Relaxed surfaces of Pd25Ge9 (P-3)

Miller indices refer to the conventional cell with roughly a = 7.4 Å, c = 10.7 Å. A slab's termination, or an adsorbate's site, needn't be the most stable one. Unless it was free, the lattice is the bulk crystal's, which may come from another functional.

A (10-10) slab (18 Ge and 50 Pd atoms), relaxed in r2SCAN with the first 34 atoms held:
68
Lattice="7.4178 0 0 0 10.6116 0 0 0 25.9831" pbc="T T F"
Pd 3.689 1.18 6.239
Ge 3.661 5.088 6.229
Pd 5.961 6.017 6.197
Pd 5.529 3.322 6.299
Pd 1.031 4.462 6.329
Pd 1.689 9.908 6.258
Ge 1.299 1.87 6.399
Pd 3.746 7.806 6.352
Ge 6.16 8.683 6.4
Pd 6.542 0.658 6.564
Pd 0.88 7.32 6.778
Pd 2.926 3.297 7.897
Pd 4.539 9.91 8.081
Ge 4.959 1.852 8.307
Ge 0.054 5.507 8.332
Pd 2.924 6.11 8.347
Pd 0.002 2.732 8.397
Ge 2.41 8.683 8.393
Pd 5.594 7.313 8.549
Pd 7.412 9.468 8.456
Pd 2.029 0.735 8.624
Pd 5.281 4.476 8.826
Pd 0.943 7.272 9.972
Pd 6.252 0.735 10.118
Pd 1.429 4.444 10.108
Ge 6.224 8.726 10.519
Pd 3.709 0 10.571
Ge 1.194 1.886 10.622
Pd 3.709 2.665 10.571
Ge 3.709 5.306 10.571
Pd 3.709 7.947 10.571
Pd 5.989 6.168 11.033
Pd 1.166 9.876 11.023
Pd 6.475 3.34 11.169
Pd 2.155 6.181 12.262
Pd 1.826 3.323 12.623
Pd 5.388 9.884 12.552
Pd 0.016 1.094 12.706
Ge 5.02 1.88 12.724
Ge 0.017 5.126 12.719
Pd 4.421 4.485 12.81
Pd 7.397 7.894 12.772
Ge 2.479 8.747 12.781
Pd 2.84 0.738 13.017
Pd 4.561 7.288 13.248
Pd 6.56 3.32 14.214
Ge 1.232 1.896 14.74
Pd 0.912 9.854 14.677
Pd 6.58 6.055 14.826
Pd 2.028 7.241 14.809
Pd 3.741 9.525 14.834
Pd 3.768 2.7 14.857
Ge 6.136 8.715 14.869
Ge 3.871 5.508 15.001
Pd 5.887 0.715 15.072
Pd 1.58 4.482 15.112
Pd 4.706 7.402 16.461
Pd 2.446 0.791 16.557
Pd 5.228 4.442 16.72
Pd 7.404 2.603 16.803
Pd 0.118 7.766 16.782
Ge 2.408 8.83 16.885
Ge 4.838 1.934 17.037
Ge 0.154 5.178 17.054
Pd 7.413 10.45 17.205
Pd 2.424 6.122 17.286
Pd 4.736 10.073 17.332
Pd 2.726 3.38 17.366

A (10-10) slab (18 Ge and 50 Pd atoms), relaxed in r2SCAN with the first 34 atoms held:
68
Lattice="7.4178 0 0 0 10.6116 0 0 0 25.9831" pbc="T T F"
Pd 2.75 3.372 6.102
Pd 2.414 6.129 6.176
Pd 4.756 10.05 6.166
Pd 0.011 10.469 6.29
Ge 4.851 1.929 6.449
Ge 0.141 5.203 6.414
Ge 2.409 8.828 6.596
Pd 7.409 2.614 6.661
Pd 0.1 7.787 6.689
Pd 5.23 4.45 6.786
Pd 2.467 0.785 6.932
Pd 4.697 7.381 7.054
Pd 1.582 4.478 8.329
Pd 5.883 0.712 8.416
Ge 3.863 5.487 8.517
Pd 3.766 2.699 8.629
Ge 6.14 8.71 8.636
Ge 1.227 1.888 8.728
Pd 6.62 6.075 8.668
Pd 2.017 7.245 8.651
Pd 3.735 9.523 8.658
Pd 0.907 9.853 8.825
Pd 6.559 3.328 9.237
Pd 4.574 7.272 10.218
Pd 2.829 0.735 10.484
Pd 4.449 4.444 10.707
Ge 2.496 8.726 10.709
Pd 0 1.126 10.771
Ge 5.011 1.886 10.761
Pd 1.808 3.34 10.816
Ge 0 5.107 10.771
Pd 0 7.901 10.771
Pd 5.372 9.876 10.936
Pd 2.168 6.168 11.169
Pd 6.473 3.343 12.332
Pd 5.959 6.17 12.406
Pd 1.196 9.876 12.455
Ge 1.197 1.914 12.857
Pd 3.737 2.667 12.914
Ge 3.696 5.293 12.934
Pd 3.639 7.939 12.908
Ge 6.215 8.745 12.936
Pd 3.758 10.609 12.94
Pd 6.3 0.753 13.426
Pd 1.407 4.444 13.4
Pd 0.892 7.253 13.498
Pd 5.285 4.494 14.664
Pd 2.015 0.748 14.845
Pd 5.562 7.333 14.895
Pd 7.41 9.45 15.028
Pd 0.004 2.758 15.122
Pd 2.9 6.117 15.141
Ge 2.4 8.686 15.074
Ge 4.963 1.861 15.194
Ge 0.049 5.529 15.176
Pd 4.521 9.919 15.445
Pd 2.932 3.302 15.581
Pd 0.882 7.344 16.726
Pd 6.556 0.659 16.919
Ge 1.308 1.88 17.091
Pd 3.736 7.794 17.137
Ge 6.143 8.681 17.076
Pd 5.528 3.336 17.198
Pd 1.058 4.483 17.166
Pd 1.72 9.922 17.21
Pd 3.694 1.21 17.263
Ge 3.661 5.097 17.259
Pd 5.961 6.032 17.26

A (10-10) slab with H added as an adsorbate (18 Ge, 1 H and 50 Pd atoms), relaxed in r2SCAN with the first 34 atoms held:
69
Lattice="7.4178 0 0 0 10.6116 0 0 0 25.9831" pbc="T T F"
Pd 2.75 3.372 6.102
Pd 2.414 6.129 6.176
Pd 4.756 10.05 6.166
Pd 0.011 10.469 6.29
Ge 4.851 1.929 6.449
Ge 0.141 5.203 6.414
Ge 2.409 8.828 6.596
Pd 7.409 2.614 6.661
Pd 0.1 7.787 6.689
Pd 5.23 4.45 6.786
Pd 2.467 0.785 6.932
Pd 4.697 7.381 7.054
Pd 1.582 4.478 8.329
Pd 5.883 0.712 8.416
Ge 3.863 5.487 8.517
Pd 3.766 2.699 8.629
Ge 6.14 8.71 8.636
Ge 1.227 1.888 8.728
Pd 6.62 6.075 8.668
Pd 2.017 7.245 8.651
Pd 3.735 9.523 8.658
Pd 0.907 9.853 8.825
Pd 6.559 3.328 9.237
Pd 4.574 7.272 10.218
Pd 2.829 0.735 10.484
Pd 4.449 4.444 10.707
Ge 2.496 8.726 10.709
Pd 0 1.126 10.771
Ge 5.011 1.886 10.761
Pd 1.808 3.34 10.816
Ge 0 5.107 10.771
Pd 0 7.901 10.771
Pd 5.372 9.876 10.936
Pd 2.168 6.168 11.169
Pd 6.48 3.349 12.328
Pd 5.979 6.176 12.418
Pd 1.183 9.885 12.447
Ge 1.192 1.915 12.852
Pd 3.741 2.659 12.944
Ge 3.71 5.291 12.925
Pd 3.666 7.931 12.893
Ge 6.225 8.756 12.937
Pd 3.745 10.591 12.929
Pd 6.265 0.768 13.418
Pd 1.425 4.452 13.412
Pd 0.921 7.271 13.496
Pd 5.292 4.486 14.654
Pd 2.051 0.782 14.836
Pd 5.577 7.346 14.914
Ge 2.421 8.72 15.049
Pd 0.007 9.486 15.017
Pd 0.013 2.747 15.1
Pd 2.942 6.148 15.129
Ge 4.971 1.908 15.224
Ge 0.048 5.55 15.152
Pd 4.544 9.954 15.439
Pd 2.917 3.364 15.647
Pd 0.892 7.361 16.687
Pd 6.567 0.679 16.926
Ge 1.324 1.885 17.079
Pd 3.739 7.837 17.125
Ge 6.157 8.71 17.07
Pd 0.963 4.483 17.205
Pd 1.735 9.941 17.193
Pd 3.71 1.229 17.267
Pd 5.511 3.391 17.266
Ge 3.633 5.162 17.288
Pd 5.949 6.087 17.321
H 6.714 4.63 18.021

A (10-10) slab with H added as an adsorbate (18 Ge, 1 H and 50 Pd atoms), relaxed in r2SCAN with the first 34 atoms held:
69
Lattice="7.4178 0 0 0 10.6116 0 0 0 25.9831" pbc="T T F"
Pd 2.75 3.372 6.102
Pd 2.414 6.129 6.176
Pd 4.756 10.05 6.166
Pd 0.011 10.469 6.29
Ge 4.851 1.929 6.449
Ge 0.141 5.203 6.414
Ge 2.409 8.828 6.596
Pd 7.409 2.614 6.661
Pd 0.1 7.787 6.689
Pd 5.23 4.45 6.786
Pd 2.467 0.785 6.932
Pd 4.697 7.381 7.054
Pd 1.582 4.478 8.329
Pd 5.883 0.712 8.416
Ge 3.863 5.487 8.517
Pd 3.766 2.699 8.629
Ge 6.14 8.71 8.636
Ge 1.227 1.888 8.728
Pd 6.62 6.075 8.668
Pd 2.017 7.245 8.651
Pd 3.735 9.523 8.658
Pd 0.907 9.853 8.825
Pd 6.559 3.328 9.237
Pd 4.574 7.272 10.218
Pd 2.829 0.735 10.484
Pd 4.449 4.444 10.707
Ge 2.496 8.726 10.709
Pd 0 1.126 10.771
Ge 5.011 1.886 10.761
Pd 1.808 3.34 10.816
Ge 0 5.107 10.771
Pd 0 7.901 10.771
Pd 5.372 9.876 10.936
Pd 2.168 6.168 11.169
Pd 6.472 3.339 12.334
Pd 5.965 6.166 12.413
Pd 1.2 9.876 12.466
Pd 3.766 0.006 12.941
Ge 1.21 1.907 12.853
Pd 3.733 2.681 12.9
Ge 3.702 5.299 12.937
Pd 3.634 7.941 12.904
Ge 6.218 8.754 12.94
Pd 6.312 0.748 13.422
Pd 1.402 4.459 13.38
Pd 0.888 7.267 13.504
Pd 5.294 4.5 14.685
Pd 2.024 0.743 14.857
Pd 5.563 7.343 14.891
Pd 0.02 2.757 15.1
Pd 2.889 6.112 15.139
Ge 2.4 8.692 15.078
Pd 7.402 9.471 15.057
Ge 4.962 1.873 15.156
Ge 0.065 5.532 15.178
Pd 4.526 9.918 15.439
Pd 2.932 3.294 15.561
Pd 0.894 7.352 16.738
Pd 6.534 0.631 16.996
Ge 1.294 1.88 17.08
Pd 3.745 7.783 17.13
Ge 6.148 8.649 17.092
Pd 5.557 3.295 17.23
Pd 1.089 4.484 17.161
Ge 3.682 5.087 17.24
Pd 5.976 5.997 17.236
Pd 1.717 9.936 17.22
Pd 3.712 1.201 17.278
H 5.369 1.642 17.999

A (10-10) slab with H added as an adsorbate (18 Ge, 1 H and 50 Pd atoms), relaxed in r2SCAN with the first 34 atoms held:
69
Lattice="7.4178 0 0 0 10.6116 0 0 0 25.9831" pbc="T T F"
Pd 3.689 1.18 6.239
Ge 3.661 5.088 6.229
Pd 5.961 6.017 6.197
Pd 5.529 3.322 6.299
Pd 1.031 4.462 6.329
Pd 1.689 9.908 6.258
Ge 1.299 1.87 6.399
Pd 3.746 7.806 6.352
Ge 6.16 8.683 6.4
Pd 6.542 0.658 6.564
Pd 0.88 7.32 6.778
Pd 2.926 3.297 7.897
Pd 4.539 9.91 8.081
Ge 4.959 1.852 8.307
Ge 0.054 5.507 8.332
Pd 2.924 6.11 8.347
Pd 0.002 2.732 8.397
Ge 2.41 8.683 8.393
Pd 5.594 7.313 8.549
Pd 7.412 9.468 8.456
Pd 2.029 0.735 8.624
Pd 5.281 4.476 8.826
Pd 0.943 7.272 9.972
Pd 6.252 0.735 10.118
Pd 1.429 4.444 10.108
Ge 6.224 8.726 10.519
Pd 3.709 0 10.571
Ge 1.194 1.886 10.622
Pd 3.709 2.665 10.571
Ge 3.709 5.306 10.571
Pd 3.709 7.947 10.571
Pd 5.989 6.168 11.033
Pd 1.166 9.876 11.023
Pd 6.475 3.34 11.169
Pd 2.155 6.179 12.27
Pd 1.822 3.319 12.637
Pd 5.385 9.891 12.554
Pd 0.015 1.099 12.708
Ge 5.021 1.877 12.724
Ge 0.018 5.114 12.712
Pd 7.396 7.89 12.75
Pd 4.428 4.482 12.797
Ge 2.463 8.736 12.785
Pd 2.837 0.741 13.014
Pd 4.543 7.282 13.247
Pd 6.562 3.313 14.213
Pd 0.893 9.856 14.663
Ge 1.236 1.867 14.773
Pd 3.777 2.716 14.844
Pd 6.585 6.06 14.811
Pd 1.944 7.245 14.839
Ge 6.106 8.686 14.804
Pd 3.716 9.511 14.828
Ge 3.816 5.482 14.974
Pd 5.896 0.696 15.089
Pd 1.556 4.474 15.135
Pd 4.611 7.349 16.397
Pd 2.591 0.785 16.541
Pd 5.209 4.438 16.696
Pd 7.397 2.608 16.804
Pd 7.373 7.812 16.826
Ge 2.325 8.848 16.883
Ge 4.865 1.926 17.031
Ge 0.101 5.205 17.056
Pd 2.322 6.163 17.32
Pd 4.86 9.973 17.331
Pd 0.163 10.486 17.283
Pd 2.719 3.39 17.359
H 6.479 9.232 17.833

A (10-10) slab with CO added as an adsorbate (1 C, 18 Ge, 1 O and 50 Pd atoms), relaxed in r2SCAN with the first 34 atoms held:
70
Lattice="7.4178 0 0 0 10.6116 0 0 0 25.9831" pbc="T T F"
Pd 3.689 1.18 6.239
Ge 3.661 5.088 6.229
Pd 5.961 6.017 6.197
Pd 5.529 3.322 6.299
Pd 1.031 4.462 6.329
Pd 1.689 9.908 6.258
Ge 1.299 1.87 6.399
Pd 3.746 7.806 6.352
Ge 6.16 8.683 6.4
Pd 6.542 0.658 6.564
Pd 0.88 7.32 6.778
Pd 2.926 3.297 7.897
Pd 4.539 9.91 8.081
Ge 4.959 1.852 8.307
Ge 0.054 5.507 8.332
Pd 2.924 6.11 8.347
Pd 0.002 2.732 8.397
Ge 2.41 8.683 8.393
Pd 5.594 7.313 8.549
Pd 7.412 9.468 8.456
Pd 2.029 0.735 8.624
Pd 5.281 4.476 8.826
Pd 0.943 7.272 9.972
Pd 6.252 0.735 10.118
Pd 1.429 4.444 10.108
Ge 6.224 8.726 10.519
Pd 3.709 0 10.571
Ge 1.194 1.886 10.622
Pd 3.709 2.665 10.571
Ge 3.709 5.306 10.571
Pd 3.709 7.947 10.571
Pd 5.989 6.168 11.033
Pd 1.166 9.876 11.023
Pd 6.475 3.34 11.169
Pd 2.154 6.174 12.26
Pd 1.82 3.305 12.622
Pd 5.394 9.893 12.554
Pd 0.012 1.097 12.711
Ge 5.014 1.879 12.726
Ge 0.018 5.119 12.716
Pd 4.417 4.489 12.815
Pd 7.408 7.899 12.751
Ge 2.497 8.754 12.775
Pd 2.831 0.72 13.022
Pd 4.558 7.299 13.24
Pd 6.554 3.328 14.22
Pd 0.908 9.868 14.707
Ge 1.22 1.877 14.762
Pd 3.757 2.696 14.844
Pd 6.583 6.07 14.818
Pd 2.027 7.264 14.791
Ge 6.147 8.703 14.816
Pd 3.765 9.537 14.865
Ge 3.874 5.538 15.004
Pd 5.884 0.729 15.087
Pd 1.586 4.496 15.087
Pd 4.729 7.435 16.471
Pd 2.477 0.762 16.567
Pd 5.225 4.47 16.721
Pd 7.395 2.613 16.803
Pd 0.143 7.768 16.767
Ge 2.448 8.821 16.905
Ge 4.81 1.984 17.023
Ge 0.172 5.185 17.035
Pd 2.452 6.123 17.264
Pd 2.705 3.387 17.352
Pd 0.066 10.428 17.39
Pd 4.778 10.093 17.47
C 6.278 9.83 18.843
O 6.338 9.528 19.959

A (10-10) slab with CO added as an adsorbate (1 C, 18 Ge, 1 O and 50 Pd atoms), relaxed in r2SCAN with the first 34 atoms held:
70
Lattice="7.4178 0 0 0 10.6116 0 0 0 25.9831" pbc="T T F"
Pd 3.689 1.18 6.239
Ge 3.661 5.088 6.229
Pd 5.961 6.017 6.197
Pd 5.529 3.322 6.299
Pd 1.031 4.462 6.329
Pd 1.689 9.908 6.258
Ge 1.299 1.87 6.399
Pd 3.746 7.806 6.352
Ge 6.16 8.683 6.4
Pd 6.542 0.658 6.564
Pd 0.88 7.32 6.778
Pd 2.926 3.297 7.897
Pd 4.539 9.91 8.081
Ge 4.959 1.852 8.307
Ge 0.054 5.507 8.332
Pd 2.924 6.11 8.347
Pd 0.002 2.732 8.397
Ge 2.41 8.683 8.393
Pd 5.594 7.313 8.549
Pd 7.412 9.468 8.456
Pd 2.029 0.735 8.624
Pd 5.281 4.476 8.826
Pd 0.943 7.272 9.972
Pd 6.252 0.735 10.118
Pd 1.429 4.444 10.108
Ge 6.224 8.726 10.519
Pd 3.709 0 10.571
Ge 1.194 1.886 10.622
Pd 3.709 2.665 10.571
Ge 3.709 5.306 10.571
Pd 3.709 7.947 10.571
Pd 5.989 6.168 11.033
Pd 1.166 9.876 11.023
Pd 6.475 3.34 11.169
Pd 2.153 6.17 12.28
Pd 5.393 9.886 12.548
Pd 1.817 3.313 12.634
Pd 0.014 1.105 12.708
Ge 5.017 1.873 12.719
Ge 0.009 5.115 12.723
Pd 7.399 7.887 12.748
Pd 4.428 4.475 12.792
Ge 2.463 8.728 12.783
Pd 2.834 0.726 13.017
Pd 4.546 7.275 13.245
Pd 6.555 3.319 14.222
Pd 0.884 9.861 14.67
Ge 1.236 1.848 14.787
Pd 3.76 2.71 14.833
Pd 6.603 6.078 14.836
Pd 1.922 7.248 14.85
Ge 6.108 8.683 14.803
Pd 3.725 9.494 14.826
Ge 3.809 5.479 14.963
Pd 5.874 0.704 15.065
Pd 1.551 4.464 15.13
Pd 4.599 7.331 16.4
Pd 2.622 0.748 16.538
Pd 5.205 4.425 16.681
Pd 7.389 2.569 16.81
Pd 7.343 7.796 16.901
Ge 2.378 8.808 16.877
Ge 4.855 1.931 17.013
Ge 0.104 5.159 17.062
Pd 2.31 6.146 17.323
Pd 4.933 9.936 17.349
Pd 2.709 3.376 17.355
Pd 0.213 10.439 17.365
C 6.517 9.136 18.473
O 6.495 8.868 19.612
